Relaxed crystal structures

ZrAl4 (Cmmm), relaxed in r2SCAN:
{"group": "Cmmm", "cell": {"a": 4.09, "b": 20.507, "c": 4.034}, "sites": [["Zr", "4j", 0, 0.0993, 0.5], ["Al", "2a", 0, 0, 0], ["Al", "2c", 0.5, 0, 0.5], ["Al", "4i", 0, 0.3994, 0], ["Al", "4i", 0, 0.2038, 0], ["Al", "4j", 0, 0.2981, 0.5]]}

Zr2Al6H (P4/mmm), relaxed in r2SCAN:
{"group": "P4/mmm", "cell": {"a": 4.119, "c": 8.178}, "sites": [["H", "1a", 0, 0, 0], ["Zr", "2g", 0, 0, 0.2528], ["Al", "2f", 0, 0.5, 0], ["Al", "2e", 0, 0.5, 0.5], ["Al", "2h", 0.5, 0.5, 0.2444]]}

ThAl4 (Imma), relaxed in BEEF-vdW:
{"group": "Imma", "cell": {"a": 4.484, "b": 6.582, "c": 13.845}, "sites": [["Th", "4e", 0, 0.25, 0.3819], ["Al", "4a", 0, 0, 0], ["Al", "4e", 0, 0.25, 0.6125], ["Al", "8h", 0, 0.0471, 0.8022]]}

PuAl4 (I4/mmm), relaxed in r2SCAN:
{"group": "I4/mmm", "cell": {"a": 4.197, "c": 11.257}, "sites": [["Pu", "2a", 0, 0, 0], ["Al", "4d", 0, 0.5, 0.25], ["Al", "4e", 0, 0, 0.39]]}

PaAl4 (Cmmm), relaxed in r2SCAN:
{"group": "Cmmm", "cell": {"a": 4.38, "b": 13.339, "c": 6.368}, "sites": [["Pa", "4i", 0, 0.3938, 0], ["Al", "4j", 0, 0.392, 0.5], ["Al", "4k", 0, 0, 0.2838], ["Al", "8n", 0, 0.1985, 0.2824]]}

YAl4 (Cmmm), relaxed in r2SCAN:
{"group": "Cmmm", "cell": {"a": 4.274, "b": 13.928, "c": 6.469}, "sites": [["Y", "4i", 0, 0.3712, 0], ["Al", "4j", 0, 0.3938, 0.5], ["Al", "4k", 0, 0, 0.2776], ["Al", "8n", 0, 0.1954, 0.2966]]}
